Relaxed structures from a DFT study of an adlayer of atomic Cl on Mo/N-terminated β-Mo2N(001)

They can include metastable forms and reference structures, such as a clean host or a free molecule. Learned potentials proposed many of the starting structures, and made any amorphous part.

A slab (Cl6Mo72N36), relaxed in rev-vdW-DF2 with the first 72 atoms held:
114
Lattice="12.0037 0 0 -3.0009 9.0027 0 0 0 25" pbc="T T F"
Mo 1.511 1.5 6
Mo 7.512 1.5 6
Mo -1.49 4.501 6
Mo 4.511 4.501 6
Mo 1.51 7.502 6
Mo 7.512 7.502 6
N 0.01 0 6.094
N 6.012 0 6.094
N 3.011 3.001 6.094
N 9.013 3.001 6.094
N 0.01 6.002 6.094
N 6.012 6.002 6.094
Mo 4.511 1.5 6.188
Mo 10.513 1.5 6.188
Mo 1.511 4.501 6.188
Mo 7.512 4.501 6.188
Mo -1.49 7.502 6.188
Mo 4.511 7.502 6.188
Mo 3.011 0 7.997
Mo 9.013 0 7.997
Mo 0.01 3.001 7.997
Mo 6.012 3.001 7.997
Mo 3.011 6.002 7.997
Mo 9.013 6.002 7.997
N 1.511 1.5 8.091
N 7.512 1.5 8.091
N -1.49 4.501 8.091
N 4.511 4.501 8.091
N 1.51 7.502 8.091
N 7.512 7.502 8.091
Mo 0.01 0 8.185
Mo 6.012 0 8.185
Mo 3.011 3.001 8.185
Mo 9.013 3.001 8.185
Mo 0.01 6.002 8.185
Mo 6.012 6.002 8.185
Mo 4.511 1.5 9.993
Mo 10.513 1.5 9.993
Mo 1.511 4.501 9.993
Mo 7.512 4.501 9.993
Mo -1.49 7.502 9.993
Mo 4.511 7.502 9.993
N 3.011 0 10.088
N 9.013 0 10.088
N 0.01 3.001 10.088
N 6.012 3.001 10.088
N 3.011 6.002 10.088
N 9.013 6.002 10.088
Mo 1.511 1.5 10.182
Mo 7.512 1.5 10.182
Mo -1.49 4.501 10.182
Mo 4.511 4.501 10.182
Mo 1.51 7.502 10.182
Mo 7.512 7.502 10.182
Mo 0.01 0 11.99
Mo 6.012 0 11.99
Mo 3.011 3.001 11.99
Mo 9.013 3.001 11.99
Mo 0.01 6.002 11.99
Mo 6.012 6.002 11.99
N 4.511 1.5 12.084
N 10.513 1.5 12.084
N 1.511 4.501 12.084
N 7.512 4.501 12.084
N -1.49 7.502 12.084
N 4.511 7.502 12.084
Mo 3.011 0 12.178
Mo 9.013 0 12.178
Mo 0.01 3.001 12.178
Mo 6.012 3.001 12.178
Mo 3.011 6.002 12.178
Mo 9.013 6.002 12.178
Mo 1.51 1.521 14.145
Mo 7.511 1.523 14.149
N 3.014 2.993 14.053
N 9.016 2.994 14.052
N 0.013 5.994 14.053
N 6.014 5.994 14.054
N -2.988 8.995 14.051
N 3.014 8.995 14.053
Mo 4.567 1.514 14.243
Mo 10.569 1.514 14.243
Mo -1.492 4.521 14.151
Mo 1.566 4.516 14.243
Mo 4.509 4.521 14.154
Mo 7.568 4.516 14.243
Mo -1.434 7.517 14.244
Mo 1.508 7.524 14.153
Mo 4.568 7.518 14.244
Mo 7.511 7.526 14.153
Mo -0.055 2.959 15.99
Mo 5.946 2.958 15.99
Mo 2.945 5.96 15.991
Mo 8.947 5.959 15.991
Mo -0.058 8.961 15.991
Mo 5.944 8.96 15.991
Mo 3.177 2.986 16.089
Mo 9.177 2.983 16.088
Mo 0.175 5.985 16.089
Mo 6.176 5.983 16.09
Mo -2.831 8.981 16.087
Mo 3.172 8.983 16.088
N 1.553 1.611 16.243
N 7.556 1.611 16.247
N -1.446 4.613 16.249
N 4.558 4.614 16.254
N 1.554 7.614 16.254
N 7.555 7.612 16.253
Cl 4.601 2.201 18.026
Cl 10.602 2.205 18.026
Cl 1.602 5.196 18.024
Cl 7.605 5.2 18.026
Cl -1.405 8.213 18.028
Cl 4.597 8.209 18.029

A slab (Cl7Mo72N36), relaxed in rev-vdW-DF2 with the first 72 atoms held:
115
Lattice="12.0037 0 0 -3.0009 9.0027 0 0 0 25" pbc="T T F"
Mo 1.511 1.5 6
Mo 7.512 1.5 6
Mo -1.49 4.501 6
Mo 4.511 4.501 6
Mo 1.51 7.502 6
Mo 7.512 7.502 6
N 0.01 0 6.094
N 6.012 0 6.094
N 3.011 3.001 6.094
N 9.013 3.001 6.094
N 0.01 6.002 6.094
N 6.012 6.002 6.094
Mo 4.511 1.5 6.188
Mo 10.513 1.5 6.188
Mo 1.511 4.501 6.188
Mo 7.512 4.501 6.188
Mo -1.49 7.502 6.188
Mo 4.511 7.502 6.188
Mo 3.011 0 7.997
Mo 9.013 0 7.997
Mo 0.01 3.001 7.997
Mo 6.012 3.001 7.997
Mo 3.011 6.002 7.997
Mo 9.013 6.002 7.997
N 1.511 1.5 8.091
N 7.512 1.5 8.091
N -1.49 4.501 8.091
N 4.511 4.501 8.091
N 1.51 7.502 8.091
N 7.512 7.502 8.091
Mo 0.01 0 8.185
Mo 6.012 0 8.185
Mo 3.011 3.001 8.185
Mo 9.013 3.001 8.185
Mo 0.01 6.002 8.185
Mo 6.012 6.002 8.185
Mo 4.511 1.5 9.993
Mo 10.513 1.5 9.993
Mo 1.511 4.501 9.993
Mo 7.512 4.501 9.993
Mo -1.49 7.502 9.993
Mo 4.511 7.502 9.993
N 3.011 0 10.088
N 9.013 0 10.088
N 0.01 3.001 10.088
N 6.012 3.001 10.088
N 3.011 6.002 10.088
N 9.013 6.002 10.088
Mo 1.511 1.5 10.182
Mo 7.512 1.5 10.182
Mo -1.49 4.501 10.182
Mo 4.511 4.501 10.182
Mo 1.51 7.502 10.182
Mo 7.512 7.502 10.182
Mo 0.01 0 11.99
Mo 6.012 0 11.99
Mo 3.011 3.001 11.99
Mo 9.013 3.001 11.99
Mo 0.01 6.002 11.99
Mo 6.012 6.002 11.99
N 4.511 1.5 12.084
N 10.513 1.5 12.084
N 1.511 4.501 12.084
N 7.512 4.501 12.084
N -1.49 7.502 12.084
N 4.511 7.502 12.084
Mo 3.011 0 12.178
Mo 9.013 0 12.178
Mo 0.01 3.001 12.178
Mo 6.012 3.001 12.178
Mo 3.011 6.002 12.178
Mo 9.013 6.002 12.178
N 0.022 0.015 14.047
N 9.001 2.987 14.048
N -0.001 5.983 14.03
N 6.018 6.009 14.036
Mo 7.531 7.525 14.011
N 3.013 2.996 14.07
Mo -1.466 4.515 14.095
Mo 1.499 7.498 14.097
N 2.995 8.989 14.108
Mo 1.515 1.487 14.219
Mo 4.511 1.513 14.247
Mo 7.505 1.503 14.189
Mo 1.53 4.533 14.248
Mo 4.533 4.524 14.158
Mo 7.545 4.508 14.23
Mo 4.536 7.506 14.217
Mo 10.555 1.534 14.275
Mo -1.465 7.556 14.27
Mo 8.915 5.956 15.932
Mo 5.947 8.919 15.925
Mo 5.938 2.898 15.976
Mo -0.081 2.994 16.039
Mo 2.959 5.929 15.978
Mo 0.005 8.933 16.043
Mo 6.201 0.15 16.148
Mo 2.96 3.128 16.107
Mo 9.146 3.059 16.1
Mo 6.096 5.954 16.07
Mo 0.068 6.162 16.086
N 1.676 7.594 16.146
N 7.529 7.563 16.063
Mo 0.071 0.059 16.166
N -1.421 4.664 16.16
N 1.566 1.56 16.336
N 7.67 1.649 16.288
N 4.572 4.508 16.257
Cl 5.157 1.619 18.003
Cl 2.17 4.604 18.01
Cl 7.565 5.289 17.995
Cl 4.719 8.049 17.952
Cl 10.432 2.673 18.141
Cl -0.345 7.416 18.131
Cl 8.845 8.859 18.463

A slab (Cl7Mo72N36), relaxed in rev-vdW-DF2 with the first 72 atoms held:
115
Lattice="12.0037 0 0 -3.0009 9.0027 0 0 0 25" pbc="T T F"
Mo 1.511 1.5 6
Mo 7.512 1.5 6
Mo -1.49 4.501 6
Mo 4.511 4.501 6
Mo 1.51 7.502 6
Mo 7.512 7.502 6
N 0.01 0 6.094
N 6.012 0 6.094
N 3.011 3.001 6.094
N 9.013 3.001 6.094
N 0.01 6.002 6.094
N 6.012 6.002 6.094
Mo 4.511 1.5 6.188
Mo 10.513 1.5 6.188
Mo 1.511 4.501 6.188
Mo 7.512 4.501 6.188
Mo -1.49 7.502 6.188
Mo 4.511 7.502 6.188
Mo 3.011 0 7.997
Mo 9.013 0 7.997
Mo 0.01 3.001 7.997
Mo 6.012 3.001 7.997
Mo 3.011 6.002 7.997
Mo 9.013 6.002 7.997
N 1.511 1.5 8.091
N 7.512 1.5 8.091
N -1.49 4.501 8.091
N 4.511 4.501 8.091
N 1.51 7.502 8.091
N 7.512 7.502 8.091
Mo 0.01 0 8.185
Mo 6.012 0 8.185
Mo 3.011 3.001 8.185
Mo 9.013 3.001 8.185
Mo 0.01 6.002 8.185
Mo 6.012 6.002 8.185
Mo 4.511 1.5 9.993
Mo 10.513 1.5 9.993
Mo 1.511 4.501 9.993
Mo 7.512 4.501 9.993
Mo -1.49 7.502 9.993
Mo 4.511 7.502 9.993
N 3.011 0 10.088
N 9.013 0 10.088
N 0.01 3.001 10.088
N 6.012 3.001 10.088
N 3.011 6.002 10.088
N 9.013 6.002 10.088
Mo 1.511 1.5 10.182
Mo 7.512 1.5 10.182
Mo -1.49 4.501 10.182
Mo 4.511 4.501 10.182
Mo 1.51 7.502 10.182
Mo 7.512 7.502 10.182
Mo 0.01 0 11.99
Mo 6.012 0 11.99
Mo 3.011 3.001 11.99
Mo 9.013 3.001 11.99
Mo 0.01 6.002 11.99
Mo 6.012 6.002 11.99
N 4.511 1.5 12.084
N 10.513 1.5 12.084
N 1.511 4.501 12.084
N 7.512 4.501 12.084
N -1.49 7.502 12.084
N 4.511 7.502 12.084
Mo 3.011 0 12.178
Mo 9.013 0 12.178
Mo 0.01 3.001 12.178
Mo 6.012 3.001 12.178
Mo 3.011 6.002 12.178
Mo 9.013 6.002 12.178
N 0.023 0.014 14.045
N 9.001 2.987 14.042
N -0.004 5.981 14.042
N 6.02 6.01 14.038
Mo 7.531 7.524 14.01
N 3.017 2.996 14.07
Mo -1.47 4.512 14.06
Mo 1.492 7.493 14.128
N 2.996 8.99 14.114
Mo 1.514 1.486 14.216
Mo 4.516 1.515 14.248
Mo 7.508 1.51 14.191
Mo 1.53 4.529 14.242
Mo 4.534 4.526 14.164
Mo 7.547 4.51 14.231
Mo 4.539 7.512 14.219
Mo 10.556 1.535 14.273
Mo -1.463 7.557 14.269
Mo 8.924 5.956 15.927
Mo 5.948 8.919 15.926
Mo 5.934 2.901 15.978
Mo -0.082 3.002 16.029
Mo 2.962 5.934 15.975
Mo 0 8.939 16.045
Mo 9.137 3.048 16.094
Mo 2.959 3.135 16.104
N -1.419 4.664 16.118
Mo 6.098 5.956 16.074
Mo 0.105 6.176 16.095
N 7.532 7.563 16.062
Mo 0.069 0.066 16.163
Mo 6.203 0.151 16.155
N 1.689 7.614 16.178
N 1.567 1.565 16.333
N 7.667 1.647 16.292
N 4.57 4.515 16.267
Cl 5.165 1.628 18.011
Cl 2.117 4.621 17.989
Cl 7.573 5.299 17.995
Cl 4.733 8.052 17.957
Cl 10.425 2.715 18.139
Cl -0.379 7.425 18.126
Cl 8.825 8.893 18.46

A slab (Cl7Mo72N36), relaxed in rev-vdW-DF2 with the first 72 atoms held:
115
Lattice="12.0037 0 0 -3.0009 9.0027 0 0 0 25" pbc="T T F"
Mo 1.511 1.5 6
Mo 7.512 1.5 6
Mo -1.49 4.501 6
Mo 4.511 4.501 6
Mo 1.51 7.502 6
Mo 7.512 7.502 6
N 0.01 0 6.094
N 6.012 0 6.094
N 3.011 3.001 6.094
N 9.013 3.001 6.094
N 0.01 6.002 6.094
N 6.012 6.002 6.094
Mo 4.511 1.5 6.188
Mo 10.513 1.5 6.188
Mo 1.511 4.501 6.188
Mo 7.512 4.501 6.188
Mo -1.49 7.502 6.188
Mo 4.511 7.502 6.188
Mo 3.011 0 7.997
Mo 9.013 0 7.997
Mo 0.01 3.001 7.997
Mo 6.012 3.001 7.997
Mo 3.011 6.002 7.997
Mo 9.013 6.002 7.997
N 1.511 1.5 8.091
N 7.512 1.5 8.091
N -1.49 4.501 8.091
N 4.511 4.501 8.091
N 1.51 7.502 8.091
N 7.512 7.502 8.091
Mo 0.01 0 8.185
Mo 6.012 0 8.185
Mo 3.011 3.001 8.185
Mo 9.013 3.001 8.185
Mo 0.01 6.002 8.185
Mo 6.012 6.002 8.185
Mo 4.511 1.5 9.993
Mo 10.513 1.5 9.993
Mo 1.511 4.501 9.993
Mo 7.512 4.501 9.993
Mo -1.49 7.502 9.993
Mo 4.511 7.502 9.993
N 3.011 0 10.088
N 9.013 0 10.088
N 0.01 3.001 10.088
N 6.012 3.001 10.088
N 3.011 6.002 10.088
N 9.013 6.002 10.088
Mo 1.511 1.5 10.182
Mo 7.512 1.5 10.182
Mo -1.49 4.501 10.182
Mo 4.511 4.501 10.182
Mo 1.51 7.502 10.182
Mo 7.512 7.502 10.182
Mo 0.01 0 11.99
Mo 6.012 0 11.99
Mo 3.011 3.001 11.99
Mo 9.013 3.001 11.99
Mo 0.01 6.002 11.99
Mo 6.012 6.002 11.99
N 4.511 1.5 12.084
N 10.513 1.5 12.084
N 1.511 4.501 12.084
N 7.512 4.501 12.084
N -1.49 7.502 12.084
N 4.511 7.502 12.084
Mo 3.011 0 12.178
Mo 9.013 0 12.178
Mo 0.01 3.001 12.178
Mo 6.012 3.001 12.178
Mo 3.011 6.002 12.178
Mo 9.013 6.002 12.178
N 0.023 0.014 14.046
N 9.001 2.987 14.044
N -0.002 5.982 14.037
N 6.019 6.01 14.037
Mo 7.532 7.525 14.011
N 3.015 2.996 14.071
Mo -1.468 4.513 14.073
Mo 1.495 7.494 14.119
N 2.996 8.989 14.112
Mo 1.514 1.488 14.217
Mo 4.515 1.515 14.248
Mo 7.507 1.508 14.19
Mo 1.531 4.532 14.245
Mo 4.534 4.525 14.162
Mo 7.548 4.51 14.231
Mo 4.538 7.511 14.219
Mo 10.556 1.536 14.274
Mo -1.463 7.557 14.269
Mo 8.921 5.957 15.93
Mo 5.948 8.921 15.927
Mo 5.937 2.902 15.977
Mo -0.079 3.001 16.032
Mo 2.962 5.934 15.977
Mo 0.002 8.939 16.044
Mo 2.963 3.134 16.105
Mo 9.144 3.054 16.097
N -1.418 4.666 16.133
Mo 6.1 5.956 16.073
Mo 0.093 6.173 16.091
N 7.532 7.565 16.063
Mo 0.07 0.066 16.163
Mo 6.202 0.152 16.153
N 1.685 7.609 16.169
N 1.568 1.566 16.334
N 7.669 1.65 16.289
N 4.573 4.515 16.264
Cl 5.16 1.629 18.006
Cl 2.139 4.615 17.998
Cl 7.572 5.296 17.996
Cl 4.727 8.056 17.957
Cl 10.427 2.704 18.142
Cl -0.37 7.42 18.127
Cl 8.83 8.888 18.461

A slab (Cl7Mo72N36), relaxed in rev-vdW-DF2 with the first 72 atoms held:
115
Lattice="12.0037 0 0 -3.0009 9.0027 0 0 0 25" pbc="T T F"
Mo 1.511 1.5 6
Mo 7.512 1.5 6
Mo -1.49 4.501 6
Mo 4.511 4.501 6
Mo 1.51 7.502 6
Mo 7.512 7.502 6
N 0.01 0 6.094
N 6.012 0 6.094
N 3.011 3.001 6.094
N 9.013 3.001 6.094
N 0.01 6.002 6.094
N 6.012 6.002 6.094
Mo 4.511 1.5 6.188
Mo 10.513 1.5 6.188
Mo 1.511 4.501 6.188
Mo 7.512 4.501 6.188
Mo -1.49 7.502 6.188
Mo 4.511 7.502 6.188
Mo 3.011 0 7.997
Mo 9.013 0 7.997
Mo 0.01 3.001 7.997
Mo 6.012 3.001 7.997
Mo 3.011 6.002 7.997
Mo 9.013 6.002 7.997
N 1.511 1.5 8.091
N 7.512 1.5 8.091
N -1.49 4.501 8.091
N 4.511 4.501 8.091
N 1.51 7.502 8.091
N 7.512 7.502 8.091
Mo 0.01 0 8.185
Mo 6.012 0 8.185
Mo 3.011 3.001 8.185
Mo 9.013 3.001 8.185
Mo 0.01 6.002 8.185
Mo 6.012 6.002 8.185
Mo 4.511 1.5 9.993
Mo 10.513 1.5 9.993
Mo 1.511 4.501 9.993
Mo 7.512 4.501 9.993
Mo -1.49 7.502 9.993
Mo 4.511 7.502 9.993
N 3.011 0 10.088
N 9.013 0 10.088
N 0.01 3.001 10.088
N 6.012 3.001 10.088
N 3.011 6.002 10.088
N 9.013 6.002 10.088
Mo 1.511 1.5 10.182
Mo 7.512 1.5 10.182
Mo -1.49 4.501 10.182
Mo 4.511 4.501 10.182
Mo 1.51 7.502 10.182
Mo 7.512 7.502 10.182
Mo 0.01 0 11.99
Mo 6.012 0 11.99
Mo 3.011 3.001 11.99
Mo 9.013 3.001 11.99
Mo 0.01 6.002 11.99
Mo 6.012 6.002 11.99
N 4.511 1.5 12.084
N 10.513 1.5 12.084
N 1.511 4.501 12.084
N 7.512 4.501 12.084
N -1.49 7.502 12.084
N 4.511 7.502 12.084
Mo 3.011 0 12.178
Mo 9.013 0 12.178
Mo 0.01 3.001 12.178
Mo 6.012 3.001 12.178
Mo 3.011 6.002 12.178
Mo 9.013 6.002 12.178
Mo 7.524 1.503 14.023
N 3.014 3.006 14.033
Mo 4.521 4.528 14.037
N 6.022 6.01 14.04
N 3.003 8.987 14.034
N 8.995 2.979 14.083
N -0.001 5.987 14.079
N -2.981 8.991 14.092
Mo 1.528 1.517 14.159
Mo 4.555 1.515 14.235
Mo 10.528 1.494 14.215
Mo 1.554 4.52 14.235
Mo 10.484 4.496 14.166
Mo -1.464 7.495 14.242
Mo 1.516 7.535 14.183
Mo 7.504 7.502 14.205
Mo 7.542 4.553 14.271
Mo 4.559 7.532 14.273
Mo -0.041 2.926 15.933
Mo 5.944 2.957 15.934
Mo 8.917 0.001 16.025
Mo 2.947 5.943 15.956
Mo 8.973 5.933 16.041
Mo -0.088 8.926 15.976
Mo 6.121 0.011 16.088
Mo 0.089 0.055 16.132
N 7.567 1.651 16.073
Mo 3.142 2.951 16.07
Mo 9.202 3.162 16.129
N 4.528 4.574 16.092
Mo 0.219 6.045 16.108
N -1.307 4.643 16.234
Mo 6.055 6.064 16.158
N 1.568 1.58 16.263
N 1.592 7.639 16.296
N 7.563 7.572 16.309
Cl 10.857 1.758 17.889
Cl 4.592 2.32 18.009
Cl 1.64 5.184 18.014
Cl -1.378 8.12 18.002
Cl 8.559 4.456 18.108
Cl 4.401 8.752 18.14
Cl 5.797 5.947 18.461

A slab (Cl8Mo72N36), relaxed in rev-vdW-DF2 with the first 72 atoms held:
116
Lattice="12.0037 0 0 -3.0009 9.0027 0 0 0 25" pbc="T T F"
Mo 1.511 1.5 6
Mo 7.512 1.5 6
Mo -1.49 4.501 6
Mo 4.511 4.501 6
Mo 1.51 7.502 6
Mo 7.512 7.502 6
N 0.01 0 6.094
N 6.012 0 6.094
N 3.011 3.001 6.094
N 9.013 3.001 6.094
N 0.01 6.002 6.094
N 6.012 6.002 6.094
Mo 4.511 1.5 6.188
Mo 10.513 1.5 6.188
Mo 1.511 4.501 6.188
Mo 7.512 4.501 6.188
Mo -1.49 7.502 6.188
Mo 4.511 7.502 6.188
Mo 3.011 0 7.997
Mo 9.013 0 7.997
Mo 0.01 3.001 7.997
Mo 6.012 3.001 7.997
Mo 3.011 6.002 7.997
Mo 9.013 6.002 7.997
N 1.511 1.5 8.091
N 7.512 1.5 8.091
N -1.49 4.501 8.091
N 4.511 4.501 8.091
N 1.51 7.502 8.091
N 7.512 7.502 8.091
Mo 0.01 0 8.185
Mo 6.012 0 8.185
Mo 3.011 3.001 8.185
Mo 9.013 3.001 8.185
Mo 0.01 6.002 8.185
Mo 6.012 6.002 8.185
Mo 4.511 1.5 9.993
Mo 10.513 1.5 9.993
Mo 1.511 4.501 9.993
Mo 7.512 4.501 9.993
Mo -1.49 7.502 9.993
Mo 4.511 7.502 9.993
N 3.011 0 10.088
N 9.013 0 10.088
N 0.01 3.001 10.088
N 6.012 3.001 10.088
N 3.011 6.002 10.088
N 9.013 6.002 10.088
Mo 1.511 1.5 10.182
Mo 7.512 1.5 10.182
Mo -1.49 4.501 10.182
Mo 4.511 4.501 10.182
Mo 1.51 7.502 10.182
Mo 7.512 7.502 10.182
Mo 0.01 0 11.99
Mo 6.012 0 11.99
Mo 3.011 3.001 11.99
Mo 9.013 3.001 11.99
Mo 0.01 6.002 11.99
Mo 6.012 6.002 11.99
N 4.511 1.5 12.084
N 10.513 1.5 12.084
N 1.511 4.501 12.084
N 7.512 4.501 12.084
N -1.49 7.502 12.084
N 4.511 7.502 12.084
Mo 3.011 0 12.178
Mo 9.013 0 12.178
Mo 0.01 3.001 12.178
Mo 6.012 3.001 12.178
Mo 3.011 6.002 12.178
Mo 9.013 6.002 12.178
Mo 1.541 1.504 14.013
Mo 7.542 1.504 14.012
N 3.001 2.997 14.059
N 9.001 2.995 14.058
Mo 4.49 4.509 14.092
Mo 10.49 4.507 14.092
N 0.013 6.013 14.057
N 6.017 6.015 14.056
N -2.982 8.991 14.078
N 3.018 8.99 14.078
Mo 4.525 1.504 14.199
Mo 10.528 1.501 14.199
Mo 1.52 7.523 14.22
Mo 7.523 7.525 14.22
Mo 1.541 4.575 14.253
Mo 7.542 4.574 14.253
Mo -1.446 7.52 14.279
Mo 4.556 7.52 14.28
Mo -0.024 2.946 15.877
Mo 5.977 2.946 15.878
Mo 2.968 5.924 16.014
Mo 8.97 5.924 16.014
Mo -0.101 8.985 16.008
Mo 5.898 8.986 16.009
Mo 0.023 0.064 16.128
Mo 6.019 0.062 16.127
N 1.574 1.622 16.058
N 7.572 1.62 16.058
Mo 3.192 3.13 16.102
Mo 9.194 3.127 16.1
N -1.346 4.611 16.128
N 4.66 4.612 16.129
Mo 0.093 6.095 16.179
Mo 6.097 6.098 16.178
N 1.578 7.581 16.342
N 7.582 7.587 16.34
Cl 4.824 1.865 17.844
Cl 10.836 1.864 17.844
Cl 2.587 4.444 18.074
Cl 8.58 4.428 18.072
Cl -1.541 8.684 18.101
Cl 4.443 8.682 18.102
Cl -0.104 5.939 18.486
Cl 5.909 5.956 18.486

A slab (Cl8Mo72N36), relaxed in rev-vdW-DF2 with the first 72 atoms held:
116
Lattice="12.0037 0 0 -3.0009 9.0027 0 0 0 25" pbc="T T F"
Mo 1.511 1.5 6
Mo 7.512 1.5 6
Mo -1.49 4.501 6
Mo 4.511 4.501 6
Mo 1.51 7.502 6
Mo 7.512 7.502 6
N 0.01 0 6.094
N 6.012 0 6.094
N 3.011 3.001 6.094
N 9.013 3.001 6.094
N 0.01 6.002 6.094
N 6.012 6.002 6.094
Mo 4.511 1.5 6.188
Mo 10.513 1.5 6.188
Mo 1.511 4.501 6.188
Mo 7.512 4.501 6.188
Mo -1.49 7.502 6.188
Mo 4.511 7.502 6.188
Mo 3.011 0 7.997
Mo 9.013 0 7.997
Mo 0.01 3.001 7.997
Mo 6.012 3.001 7.997
Mo 3.011 6.002 7.997
Mo 9.013 6.002 7.997
N 1.511 1.5 8.091
N 7.512 1.5 8.091
N -1.49 4.501 8.091
N 4.511 4.501 8.091
N 1.51 7.502 8.091
N 7.512 7.502 8.091
Mo 0.01 0 8.185
Mo 6.012 0 8.185
Mo 3.011 3.001 8.185
Mo 9.013 3.001 8.185
Mo 0.01 6.002 8.185
Mo 6.012 6.002 8.185
Mo 4.511 1.5 9.993
Mo 10.513 1.5 9.993
Mo 1.511 4.501 9.993
Mo 7.512 4.501 9.993
Mo -1.49 7.502 9.993
Mo 4.511 7.502 9.993
N 3.011 0 10.088
N 9.013 0 10.088
N 0.01 3.001 10.088
N 6.012 3.001 10.088
N 3.011 6.002 10.088
N 9.013 6.002 10.088
Mo 1.511 1.5 10.182
Mo 7.512 1.5 10.182
Mo -1.49 4.501 10.182
Mo 4.511 4.501 10.182
Mo 1.51 7.502 10.182
Mo 7.512 7.502 10.182
Mo 0.01 0 11.99
Mo 6.012 0 11.99
Mo 3.011 3.001 11.99
Mo 9.013 3.001 11.99
Mo 0.01 6.002 11.99
Mo 6.012 6.002 11.99
N 4.511 1.5 12.084
N 10.513 1.5 12.084
N 1.511 4.501 12.084
N 7.512 4.501 12.084
N -1.49 7.502 12.084
N 4.511 7.502 12.084
Mo 3.011 0 12.178
Mo 9.013 0 12.178
Mo 0.01 3.001 12.178
Mo 6.012 3.001 12.178
Mo 3.011 6.002 12.178
Mo 9.013 6.002 12.178
Mo 7.513 1.498 13.884
N 5.995 5.975 14.029
Mo 7.527 7.506 13.985
N 3.001 2.988 14.11
N 9.005 2.99 14.093
N 0.023 6.001 14.056
N 3.019 8.997 14.079
N 9.003 8.973 14.068
Mo 1.522 1.456 14.168
Mo 4.512 1.481 14.212
Mo 10.54 1.538 14.204
Mo 4.503 4.516 14.199
Mo 10.489 4.517 14.161
Mo 1.488 7.542 14.238
Mo 4.547 7.488 14.233
Mo 7.528 4.511 14.254
Mo 1.561 4.567 14.296
Mo -1.48 7.478 14.264
N 7.532 1.468 15.89
Mo -0.055 2.986 15.932
Mo 6.123 2.972 15.946
Mo 5.909 8.936 15.87
Mo 8.912 6.041 15.98
N 7.593 7.702 16.015
Mo 2.956 0.041 16.117
Mo 0.172 0.206 16.112
Mo 9.123 3.028 16.134
Mo 2.978 5.898 16.068
Mo 6.184 6.059 16.085
Mo 2.986 8.924 16.105
N 1.647 1.746 16.203
Mo 3.268 3.14 16.156
Mo -0.002 6.028 16.197
N -1.501 4.589 16.259
N 4.742 4.637 16.281
N 1.501 7.466 16.338
Cl 4.438 1.284 17.838
Cl 10.787 1.886 17.863
Cl 4.607 8.36 17.966
Cl 7.493 3.07 18.073
Cl 2.64 4.441 18.145
Cl -1.649 8.595 18.128
Cl 7.528 6.077 18.179
Cl -0.119 5.89 18.518

A slab (Cl8Mo72N36), relaxed in rev-vdW-DF2 with the first 72 atoms held:
116
Lattice="12.0037 0 0 -3.0009 9.0027 0 0 0 25" pbc="T T F"
Mo 1.511 1.5 6
Mo 7.512 1.5 6
Mo -1.49 4.501 6
Mo 4.511 4.501 6
Mo 1.51 7.502 6
Mo 7.512 7.502 6
N 0.01 0 6.094
N 6.012 0 6.094
N 3.011 3.001 6.094
N 9.013 3.001 6.094
N 0.01 6.002 6.094
N 6.012 6.002 6.094
Mo 4.511 1.5 6.188
Mo 10.513 1.5 6.188
Mo 1.511 4.501 6.188
Mo 7.512 4.501 6.188
Mo -1.49 7.502 6.188
Mo 4.511 7.502 6.188
Mo 3.011 0 7.997
Mo 9.013 0 7.997
Mo 0.01 3.001 7.997
Mo 6.012 3.001 7.997
Mo 3.011 6.002 7.997
Mo 9.013 6.002 7.997
N 1.511 1.5 8.091
N 7.512 1.5 8.091
N -1.49 4.501 8.091
N 4.511 4.501 8.091
N 1.51 7.502 8.091
N 7.512 7.502 8.091
Mo 0.01 0 8.185
Mo 6.012 0 8.185
Mo 3.011 3.001 8.185
Mo 9.013 3.001 8.185
Mo 0.01 6.002 8.185
Mo 6.012 6.002 8.185
Mo 4.511 1.5 9.993
Mo 10.513 1.5 9.993
Mo 1.511 4.501 9.993
Mo 7.512 4.501 9.993
Mo -1.49 7.502 9.993
Mo 4.511 7.502 9.993
N 3.011 0 10.088
N 9.013 0 10.088
N 0.01 3.001 10.088
N 6.012 3.001 10.088
N 3.011 6.002 10.088
N 9.013 6.002 10.088
Mo 1.511 1.5 10.182
Mo 7.512 1.5 10.182
Mo -1.49 4.501 10.182
Mo 4.511 4.501 10.182
Mo 1.51 7.502 10.182
Mo 7.512 7.502 10.182
Mo 0.01 0 11.99
Mo 6.012 0 11.99
Mo 3.011 3.001 11.99
Mo 9.013 3.001 11.99
Mo 0.01 6.002 11.99
Mo 6.012 6.002 11.99
N 4.511 1.5 12.084
N 10.513 1.5 12.084
N 1.511 4.501 12.084
N 7.512 4.501 12.084
N -1.49 7.502 12.084
N 4.511 7.502 12.084
Mo 3.011 0 12.178
Mo 9.013 0 12.178
Mo 0.01 3.001 12.178
Mo 6.012 3.001 12.178
Mo 3.011 6.002 12.178
Mo 9.013 6.002 12.178
Mo 1.512 1.501 13.98
Mo 7.498 1.486 14.011
N 3.019 3.032 14.029
N 9.014 2.99 14.047
N 3.005 8.995 14.028
N 0.031 0.031 14.084
N -0.002 6.005 14.056
N 6.025 6.011 14.056
Mo 4.464 4.522 14.184
Mo 7.489 4.5 14.235
Mo 10.491 4.504 14.173
Mo 1.544 7.487 14.154
Mo 7.542 7.498 14.153
Mo 4.488 1.459 14.262
Mo 10.513 1.514 14.252
Mo 1.516 4.495 14.253
Mo -1.504 7.474 14.259
Mo 4.507 7.512 14.251
Mo 9.049 0.043 15.942
Mo 6.121 3.048 15.948
Mo 3.017 0.105 15.987
N 1.383 1.428 16.015
Mo 0.007 2.962 15.988
Mo 9.07 6.07 15.991
N 7.54 1.483 16.064
Mo 3.01 2.88 16.081
Mo 8.962 3.109 16.08
Mo 0.095 5.91 16.1
Mo 5.853 5.934 16.114
Mo 8.886 8.818 16.114
Mo 2.992 8.997 16.146
Mo 3.022 6.006 16.166
N 7.373 7.347 16.222
N 1.458 7.55 16.229
N 4.443 4.35 16.266
N -1.491 4.532 16.282
Cl 7.453 3.803 17.973
Cl -2.185 7.415 17.994
Cl 3.269 1.588 18.107
Cl 1.497 5.318 18.055
Cl 9.498 0.386 18.218
Cl 4.712 6.472 18.151
Cl -0.212 2.578 18.284
Cl 6.057 0.19 18.438
